Relaxed surfaces of V7Mg3Si5O20 (C2/m)

Miller indices refer to the conventional cell with roughly a = 19.4 Å, b = 5.7 Å, c = 14.3 Å, beta = 120.0°. A slab's termination, or an adsorbate's site, needn't be the most stable one. Unless it was free, the lattice is the bulk crystal's, which may come from another functional.

A (201) slab (12 Mg, 80 O, 20 Si and 28 V atoms, net moment 4 μB), relaxed in r2SCAN+U with the first 54 atoms held:
140
Lattice="5.7067 0 0 -2.8478 20.9275 0 0 0 26.2304" pbc="T T F"
Mg 0.015 6.085 10.918
Si 2.857 10.591 11.011
O 2.859 15.246 11.062
O -0.013 15.263 11.225
O 1.505 4.685 11.251
O 4.187 4.707 11.281
V -0.041 3.212 11.494
V -1.435 13.675 11.492
V 1.435 13.719 11.48
O 4.18 1.745 11.695
O 1.535 1.795 11.687
O 2.848 12.102 11.682
O 0.012 12.15 11.84
Si -0.026 16.779 11.889
V 0.051 0.359 12.059
Si 2.836 4.872 12.217
O 2.855 9.477 12.234
O 0.014 9.502 12.355
O -1.314 19.825 12.437
O 1.368 19.833 12.399
V 1.429 7.94 12.627
V 4.283 7.94 12.627
Mg 2.859 18.404 12.627
O 1.325 16.983 12.816
O 2.844 6.378 12.898
O -1.357 16.975 12.854
O 0.004 6.404 13.019
Si 0.022 11.009 13.036
V 2.808 15.522 13.194
O 2.846 3.73 13.414
Si 0.037 20.03 13.364
O 0.011 3.779 13.571
O -1.321 14.136 13.559
O 1.323 14.086 13.566
V 1.424 2.161 13.773
V 4.294 2.206 13.761
V 2.899 12.668 13.759
O 2.872 0.618 14.028
O -1.329 11.173 13.972
O 1.354 11.196 14.002
O 0 0.635 14.191
Si 0.001 5.289 14.243
Mg 2.844 9.795 14.336
Si 0.002 14.298 14.509
O 0.046 18.904 14.577
O 1.353 8.374 14.693
O 4.334 8.371 14.697
O 2.886 18.925 14.69
Mg 2.844 6.921 14.94
V 1.476 17.352 14.902
V -1.378 17.369 14.968
O 1.364 5.469 15.171
O 4.341 5.471 15.165
O 0.04 15.799 15.177
Si 2.869 18.981 7.3
Si 0.035 6.901 7.638
O 1.34 0.957 7.798
O 4.395 0.97 7.785
O 0.088 11.043 7.804
O 2.856 11.48 7.917
V 4.218 9.893 8.04
V 0.03 20.862 8.037
V 1.556 10.009 8.097
O -1.434 19.12 8.245
O 1.432 19.109 8.202
O 0.044 8.435 8.323
O 2.803 8.439 8.47
Si 2.851 13.025 8.495
Si 0.012 1.202 8.705
Mg -0.019 17.585 8.686
O 0.026 5.757 8.853
O -1.49 16.227 8.934
O 1.461 16.229 8.945
O 2.885 5.827 8.995
V 1.543 4.253 9.172
V 4.24 4.252 9.233
Mg -0.012 14.858 9.211
O 0.028 2.743 9.32
O -1.446 13.286 9.372
O 1.444 13.291 9.371
O 2.885 2.764 9.601
Si 2.854 7.309 9.661
Mg -0.015 11.828 9.675
Si 2.843 16.389 9.82
O 5.681 0.087 9.946
O 2.827 0.113 10.048
O 1.497 10.385 10.089
O 4.209 10.383 10.085
Mg 0 8.955 10.349
V 1.391 19.466 10.294
V -1.456 19.487 10.354
O 2.834 17.91 10.545
O 1.484 7.507 10.587
O 4.233 7.52 10.573
Si 2.858 1.633 10.741
O -0.033 17.934 10.707
O 2.902 15.799 15.341
Si 2.873 20.429 15.375
Mg 2.854 4.012 15.562
Si -0.012 8.567 15.585
O -0.03 13.137 15.677
O 1.38 2.565 15.831
O 4.344 2.573 15.831
O 2.873 13.13 15.826
Mg 2.868 1.166 16.05
V -1.476 11.628 16.097
V 1.399 11.612 16.137
O -0.055 10.073 16.26
O -1.472 20.61 16.295
O 1.515 20.613 16.301
O 2.841 10.077 16.452
Si 2.9 14.656 16.558
O 0.004 7.396 16.745
Mg 0.028 19.194 16.671
Si 0.01 2.754 16.772
O 2.863 7.399 17.033
O 1.501 17.789 17.016
O -1.465 17.803 17.054
V 4.364 5.804 17.244
V 1.368 5.809 17.261
V 0.002 16.23 17.257
O 0.011 4.248 17.389
O 2.849 4.681 17.437
O -1.449 14.774 17.442
O 1.525 14.807 17.425
Si 2.826 8.94 17.698
V 0.129 13.36 17.725
O 0.01 1.552 17.92
O -1.252 11.98 17.853
Si 2.857 18.098 17.937
O 2.861 1.366 18.065
O 1.252 12.016 18.148
V 1.46 0.146 18.279
V 4.264 0.162 18.282
Mg -0.006 10.493 18.345
O 2.865 19.646 18.511
O 1.441 9.079 18.553
O 4.176 9.135 18.62
O 0.019 19.847 18.579
V -0.093 7.745 18.73

A (201) slab (12 Mg, 80 O, 20 Si and 28 V atoms), relaxed in r2SCAN+U with the first 53 atoms held:
140
Lattice="5.7067 0 0 -2.8478 20.9275 0 0 0 25.9797" pbc="T T F"
Si -0.015 12.689 10.918
O 0.004 17.294 10.935
O 1.365 6.722 11.1
O 4.389 6.714 11.138
O 2.869 17.319 11.056
Mg 2.855 5.294 11.327
V -1.422 15.757 11.327
V 1.431 15.757 11.327
O 1.322 3.873 11.517
O 4.346 3.865 11.555
O -0.007 14.195 11.599
O 2.859 14.221 11.72
Si 2.877 18.826 11.737
V 2.804 2.411 11.895
Si 0.033 6.919 12.065
O -0.005 11.547 12.114
O 1.32 0.975 12.267
O 4.382 1.025 12.259
O 2.866 11.596 12.272
V 1.442 10.023 12.462
V 4.279 9.978 12.474
V 0.048 20.485 12.46
O 0.02 8.435 12.729
O -1.497 19.013 12.703
O 1.527 18.99 12.672
O 2.855 8.452 12.892
Si 2.856 13.106 12.943
Mg -0.008 17.612 13.036
Si -0.002 1.188 13.21
O 0.042 5.794 13.278
O 2.883 5.815 13.391
O -1.498 16.191 13.394
O 1.482 16.188 13.398
V 1.473 4.241 13.603
Mg -0.007 14.738 13.64
V 4.326 4.258 13.669
O 0.037 2.688 13.878
O -1.487 13.286 13.871
O 1.489 13.288 13.866
O 2.892 2.715 14.011
Si 2.867 7.314 14.091
Mg 0.004 11.849 14.206
Si 2.847 16.383 14.32
O 5.67 0.055 14.4
O 2.818 0.082 14.534
O 1.494 10.412 14.54
O 4.224 10.41 14.546
V 1.388 19.439 14.742
Mg 0.015 8.96 14.771
V -1.466 19.457 14.808
O 1.505 7.506 15.017
O 4.232 7.51 15.013
O 2.831 17.883 15.02
Si 2.816 8.987 7.409
Mg 0.016 4.349 7.477
O 4.232 3.102 7.635
O 1.476 3.08 7.65
O 2.804 13.136 7.677
O 0.039 13.538 7.759
Mg -0.002 1.67 7.947
V -1.325 11.989 7.888
V 1.353 12.085 7.993
O 2.855 10.494 8.142
O 0.086 10.528 8.288
Si 0.023 15.08 8.349
O 1.27 0.24 8.4
O 4.429 0.226 8.401
Si 2.855 3.277 8.493
O 2.818 7.858 8.644
Mg 2.852 19.639 8.556
O -0.052 7.92 8.831
O -1.384 18.247 8.81
O 1.388 18.243 8.819
V 1.28 6.355 8.939
V 4.293 6.4 9.044
Mg 2.861 16.898 9.044
O 2.832 4.821 9.182
O -1.385 15.34 9.22
O 1.426 15.337 9.234
O -0.051 4.794 9.452
Si 0.007 9.399 9.462
Mg 2.89 13.893 9.55
Si 0 18.406 9.653
O 2.876 2.145 9.776
O 0.007 2.117 10.016
O -1.338 12.477 9.956
O 1.334 12.502 9.987
V 1.483 0.551 10.141
V 4.218 0.61 10.131
V 2.814 11.019 10.209
O 1.337 9.562 10.423
O 4.38 9.627 10.405
O -0.018 19.951 10.403
Si -0.029 3.651 10.621
O 2.846 20.041 10.621
V 2.901 8.175 10.756
Si 2.869 1.59 15.196
O -0.026 17.878 15.183
Mg 0.01 6.112 15.359
Si 2.857 10.562 15.456
O 2.877 15.19 15.483
O 1.484 4.699 15.662
O 4.19 4.714 15.714
O -0.029 15.187 15.676
V -0.039 3.239 15.932
V 1.442 13.689 15.947
V -1.456 13.653 15.986
O 1.543 1.821 16.141
O 2.849 12.099 16.126
O 4.181 1.779 16.156
O -0.057 12.204 16.225
Si -0.041 16.709 16.402
V 0.045 0.389 16.556
Si 2.82 4.911 16.636
O 2.851 9.437 16.602
O -0.015 9.485 16.857
O -1.361 19.793 16.943
O 1.417 19.807 16.889
V 1.498 7.994 17.085
V 4.193 7.982 17.081
Mg 2.844 18.237 17.053
O 2.83 6.39 17.3
O -1.43 16.838 17.262
O 1.365 16.835 17.264
O -0.002 6.472 17.416
Si -0.028 11.042 17.508
V 2.748 15.333 17.524
O 2.786 3.748 17.792
O -1.611 14.002 17.802
Si 0.041 20.099 17.807
O 0.042 3.813 17.985
O 1.619 13.971 17.953
V 1.55 2.163 18.148
V 4.239 2.325 18.193
V 2.826 12.35 18.171
O 2.876 0.736 18.35
O 1.318 11.24 18.356
O -1.356 11.254 18.383
O 0.076 1.137 18.511
Si 0.008 5.357 18.654

A (001) slab (6 Mg, 40 O, 10 Si and 14 V atoms, net moment 2 μB), relaxed in r2SCAN+U with the first 24 atoms held:
70
Lattice="5.7067 0 0 2.8514 9.7078 0 0 0 26.4606" pbc="T T F"
Si 2.87 6.198 11.335
O 2.86 4.569 11.622
O 4.201 9.302 11.563
O 7.181 9.307 11.562
O 5.696 4.514 11.778
Mg 2.84 0.911 12.227
O 2.862 7.007 12.777
O 1.361 2.217 12.902
O 4.337 2.212 12.905
O 5.703 6.956 12.89
Si 5.705 5.333 13.214
Mg 2.852 3.572 13.485
V 4.277 8.426 13.485
V 7.131 8.426 13.485
Si 5.704 1.811 13.755
O 5.707 0.188 14.08
O 4.342 4.927 14.068
O 7.072 4.932 14.064
O 2.841 0.137 14.192
Mg 2.863 6.233 14.743
O 5.714 2.629 15.192
O 2.843 2.575 15.347
O 4.353 7.55 15.406
O 7.08 7.545 15.407
Mg 5.686 0.022 7.59
O 1.474 1.198 7.949
O 4.18 1.189 7.944
O 5.683 6.351 7.946
O 2.831 6.005 7.977
Si 2.842 4.405 8.181
V 5.665 2.588 8.498
V 4.201 7.427 8.487
V 7.16 7.41 8.498
Si 2.827 0.831 8.789
O 1.483 3.952 9.031
O 4.199 3.985 9.05
O 5.684 8.883 9.077
O 2.832 8.826 9.348
V 5.726 5.307 9.749
O 2.838 1.662 10.245
O 5.705 1.605 10.388
O 4.2 6.642 10.449
O 7.237 6.641 10.466
Si 8.547 9.694 10.734
V 1.417 3.118 10.979
V 4.278 3.078 10.966
Mg 5.705 7.961 10.984
Si 2.817 0.946 15.629
V 4.305 4.014 15.999
V 1.411 4.058 16.003
Mg 2.857 8.905 15.96
Si 5.719 7.186 16.259
O 1.487 0.522 16.517
O 4.175 0.52 16.482
O 5.705 5.543 16.593
O 2.86 5.464 16.653
V 5.65 1.852 17.256
O 5.77 8.033 17.634
O 2.826 7.944 17.86
O 1.42 3.227 17.986
O 4.226 3.256 18.008
Si 2.858 6.286 18.116
V 4.353 9.292 18.437
V 7.04 9.442 18.371
V 5.722 4.893 18.524
Si 2.825 2.742 18.79
O 2.86 1.096 18.902
O 4.207 5.908 18.935
O 5.648 0.676 18.965
O 7.243 5.856 18.957

A (100) slab (12 Mg, 80 O, 20 Si and 28 V atoms, net moment 2 μB), relaxed in r2SCAN+U with the first 64 atoms held:
140
Lattice="5.7067 0 0 0.0037 14.3186 0 0 0 31.3866" pbc="T T F"
O 5.706 8.153 11.65
O 4.173 3.407 12.231
O 1.49 3.415 12.269
V 1.416 14.164 12.349
V 4.286 14.2 12.32
O 1.369 10.611 12.376
O 4.346 10.61 12.37
O 2.894 5.874 13.072
Si 5.709 11.147 13.148
V 5.656 2.221 13.165
O 0.027 5.939 13.167
Si 0.012 7.593 13.205
Mg 2.866 9.373 13.166
O 5.699 12.8 13.155
O 2.864 12.908 13.28
V 1.47 4.626 14.047
V 4.324 4.583 13.993
O 1.376 8.143 13.971
O 4.357 8.142 13.976
O 1.527 1.099 14.056
O 4.171 1.056 14.083
O 5.706 10.619 14.716
O 2.866 10.691 14.817
Si 2.874 12.344 14.835
V 0.044 14.154 14.83
Si 2.85 1.63 14.861
O 2.888 3.272 14.869
Mg 2.866 6.984 14.874
O 0.037 3.35 14.981
O 1.523 12.871 15.625
O 4.205 12.903 15.644
O 4.356 5.836 15.743
V 1.427 9.37 15.693
V 4.281 9.37 15.693
O 1.332 5.869 15.762
O 2.814 1.071 16.406
O 5.67 1.149 16.518
Si 0.001 2.791 16.525
Mg 5.695 11.755 16.512
V 2.811 4.585 16.557
Si 5.688 6.395 16.552
O 5.696 8.049 16.57
O 2.855 8.121 16.67
O 1.324 3.322 17.331
O 4.387 3.365 17.303
V 1.384 14.114 17.34
O 1.478 10.596 17.416
O 4.205 10.598 17.411
V 4.237 14.156 17.393
O 5.698 5.831 18.107
V 2.902 2.199 18.222
O 2.862 5.939 18.231
Si 2.853 7.592 18.239
Mg 5.695 9.366 18.221
Si 2.843 11.146 18.181
O 2.827 12.801 18.22
O 5.668 12.865 18.315
V 1.438 4.575 19.038
O 1.486 8.129 19.01
O 4.216 8.129 19.016
O 1.361 1.005 19.117
V 4.275 4.539 19.066
O 4.385 1.014 19.155
O 2.855 10.587 19.737
O 1.388 10.622 7.34
O 4.087 10.587 7.334
V 1.048 13.823 7.546
O 2.654 12.788 7.947
V 5.591 9.736 7.996
Si 2.839 7.71 8.082
Si 2.747 11.132 8.062
O 5.692 5.693 8.184
O 2.844 6.1 8.217
Mg 2.816 2.309 8.472
O 5.383 12.996 8.553
O 1.259 1.184 8.718
O 1.43 8.294 8.806
O 4.255 8.273 8.825
O 4.358 1.253 8.856
V 4.203 4.745 8.911
V 1.473 4.767 8.91
Mg 3.596 13.835 9.261
Si 5.699 1.734 9.666
O 0.015 3.392 9.699
O 2.821 10.675 9.678
V 0.026 7.028 9.777
O 0.006 10.692 9.81
O 2.816 3.473 10.002
Si 0.019 12.342 9.993
V 1.421 9.363 10.629
V 4.265 9.405 10.626
O 1.529 5.821 10.726
O 4.212 5.816 10.707
O 1.38 12.899 10.659
O 4.351 12.842 10.769
O 0.008 1.129 11.202
O 2.84 1.196 11.473
Si 2.823 2.823 11.515
Mg 0.01 4.608 11.473
Si 2.873 6.393 11.505
O 2.863 8.044 11.479
Mg 2.822 11.782 11.515
Si 0.03 1.597 19.873
O 0.027 3.225 19.922
Mg 5.679 6.958 19.874
O 5.698 10.695 19.905
Si 5.688 12.344 19.881
Mg 2.852 14.128 19.913
O 2.872 3.291 20.19
O 1.501 5.896 20.616
O 4.236 5.843 20.727
V 1.425 9.37 20.746
O 1.326 12.921 20.66
O 4.348 12.913 20.683
V 4.288 9.338 20.765
O 0.019 0.944 21.385
Si 2.873 6.398 21.394
O 2.854 8.047 21.581
V 2.815 11.708 21.62
O 2.897 1.026 21.692
Si 2.869 2.685 21.724
O 5.702 8.064 21.711
Mg 0.753 4.882 22.113
O 1.53 3.153 22.548
V 1.387 13.981 22.469
V 4.365 13.978 22.482
O 1.397 10.446 22.581
O 4.27 10.456 22.562
O 4.141 3.246 22.657
O 2.54 5.731 22.829
Mg 5.684 2.108 22.916
O 0.011 12.634 23.168
O 2.879 13.039 23.202
Si 5.652 7.601 23.324
Si 5.682 11.023 23.302
O 5.537 5.945 23.433
V 2.797 9.005 23.402
V 3.924 4.927 23.834
O 1.288 8.134 24.052
O 4.296 8.119 24.052

A (11-1) slab (12 Mg, 80 O, 20 Si and 28 V atoms, net moment 4 μB), relaxed in r2SCAN+U with the first 56 atoms held:
140
Lattice="10.119 0 0 -1.6543 12.8833 0 0 0 25.6576" pbc="T T F"
V 3.486 7.714 10.825
O 8.512 3.039 11.114
O 3.576 3.098 11.123
O 7.618 9.446 11.059
Si 0.108 7.245 11.191
O 2.55 9.585 11.182
Mg 2.622 4.97 11.344
V 7.682 4.97 11.344
Mg 6.854 11.412 11.344
O 2.694 0.356 11.507
Si 5.136 2.696 11.498
O 7.745 0.495 11.63
O 1.668 6.842 11.566
O 6.851 6.902 11.575
V 1.758 2.226 11.864
O 5.915 4.026 12.098
O 0.898 4.132 12.192
O 5.216 10.447 12.235
O 0.244 10.515 12.206
Si 8.501 1.831 12.25
V 4.357 12.386 12.349
Mg 5.172 5.977 12.416
V -0.701 12.429 12.356
Si 1.805 10.126 12.536
O -0.061 1.423 12.625
O 5.165 1.465 12.604
O -0.678 7.748 12.553
O 4.415 7.919 12.733
V 8.571 9.639 12.965
O 2.596 11.449 13.104
O 3.502 5.045 13.247
O 8.689 5.064 13.223
O 7.667 11.569 13.25
Si 5.204 9.234 13.355
V 3.454 0.514 13.489
Mg 7.736 6.948 13.47
V 2.635 6.961 13.461
O 7.738 2.337 13.633
Si 0.127 4.629 13.575
O 1.848 8.922 13.644
O 6.761 8.81 13.722
O 2.724 2.521 13.77
V 6.876 4.234 13.981
O 0.91 5.948 14.192
O 5.337 12.542 14.24
O 6.015 6.132 14.33
O 0.132 12.431 14.318
Si 3.506 3.84 14.387
V 0.999 1.508 14.501
Mg 6.017 1.521 14.492
V 0.18 7.955 14.473
Si 6.894 12.118 14.607
O 0.132 3.424 14.715
O 5.064 3.405 14.739
O 4.432 9.783 14.713
O -0.616 9.903 14.858
O 6.069 9.42 7.427
O 0.668 9.505 7.594
V -0.112 11.428 7.783
O 0.763 0.336 7.966
O 5.045 6.476 8.012
O 0.047 6.585 8.062
V 4.679 8.35 8.097
Si 6.797 10.708 8.07
Mg -0.815 8.443 8.252
V 4.916 2.108 8.379
Si 1.618 6.137 8.351
O 8.368 10.302 8.427
O 4.382 3.949 8.505
O 3.53 9.824 8.502
O 9.081 4.048 8.572
V 8.536 5.741 8.775
O 2.486 7.434 8.912
O 3.489 0.988 9.007
O 8.565 1.172 9.038
V 1.781 9.396 9.037
Si 5.11 5.317 9.109
O 7.712 7.572 9.131
V 2.619 2.937 9.217
Si 0.01 0.769 9.299
Mg 7.717 2.93 9.299
O 1.723 4.851 9.445
O 6.692 4.863 9.415
O 6.01 11.282 9.44
O 1.035 11.386 9.535
V 6.878 0.286 9.728
O 0.844 2.09 9.946
O 5.339 8.475 10.034
O 5.933 2.184 10.12
O 0.12 8.509 10.132
Si 1.816 12.69 10.148
Mg 0.049 3.957 10.259
V 4.296 10.33 10.318
V -0.754 10.468 10.334
Si 6.905 8.094 10.439
O 3.386 12.294 10.444
O 4.342 5.779 10.522
O 8.494 12.414 10.453
O -0.686 5.924 10.603
V 3.523 11.728 15.024
O 9.36 0.534 15.223
O 8.598 6.996 15.338
O 4.317 0.752 15.397
O 3.647 7.086 15.369
Si 0.142 11.234 15.427
Mg 8.603 2.508 15.575
V 2.695 8.888 15.602
O 2.7 4.323 15.737
Si 5.264 6.677 15.734
V 7.734 8.909 15.682
O 6.886 10.893 15.743
O 1.716 10.827 15.769
O 7.813 4.395 15.894
V 1.821 6.187 16.183
O 5.955 8.023 16.316
O 6.939 1.58 16.398
O 0.989 8.11 16.44
O 1.952 1.612 16.46
Si 8.647 5.742 16.47
Mg 5.211 9.901 16.523
V 6.035 3.516 16.607
Mg 0.953 3.551 16.563
O -0.631 11.806 16.734
Si 3.555 1.247 16.814
O 0.064 5.32 16.783
O 5.208 5.441 16.794
O 4.503 11.865 16.963
V 0.104 0.723 17.082
O 3.443 9.485 17.208
O 9.679 2.409 17.262
O 4.263 2.617 17.375
Si 7.012 0.306 17.492
Mg 3.679 4.488 17.517
O 8.795 9.049 17.522
V 7.954 10.858 17.562
V 2.384 11.041 17.699
O 3.64 0.016 17.849
O 6.926 12.722 17.795
Si 0.243 8.672 17.854
O 0.998 9.998 18.414
